Relaxed crystal structures

PuNbO4 (C2/c), relaxed in HSE06:
{"group": "C2/c", "cell": {"a": 7.233, "b": 11.275, "c": 5.141, "beta": 131.01}, "sites": [["Pu", "4e", 0, 0.1311, 0.25], ["Nb", "4e", 0, 0.6031, 0.25], ["O", "8f", 0.1496, 0.2933, 0.6596], ["O", "8f", 0.2372, 0.4687, 0.1931]]}

NpTaO4 (C2/c), relaxed in r2SCAN:
{"group": "C2/c", "cell": {"a": 7.138, "b": 11.298, "c": 5.112, "beta": 129.13}, "sites": [["Np", "4e", 0, 0.1354, 0.25], ["Ta", "4e", 0, 0.5952, 0.25], ["O", "8f", 0.1483, 0.2938, 0.6596], ["O", "8f", 0.2303, 0.4684, 0.2052]]}
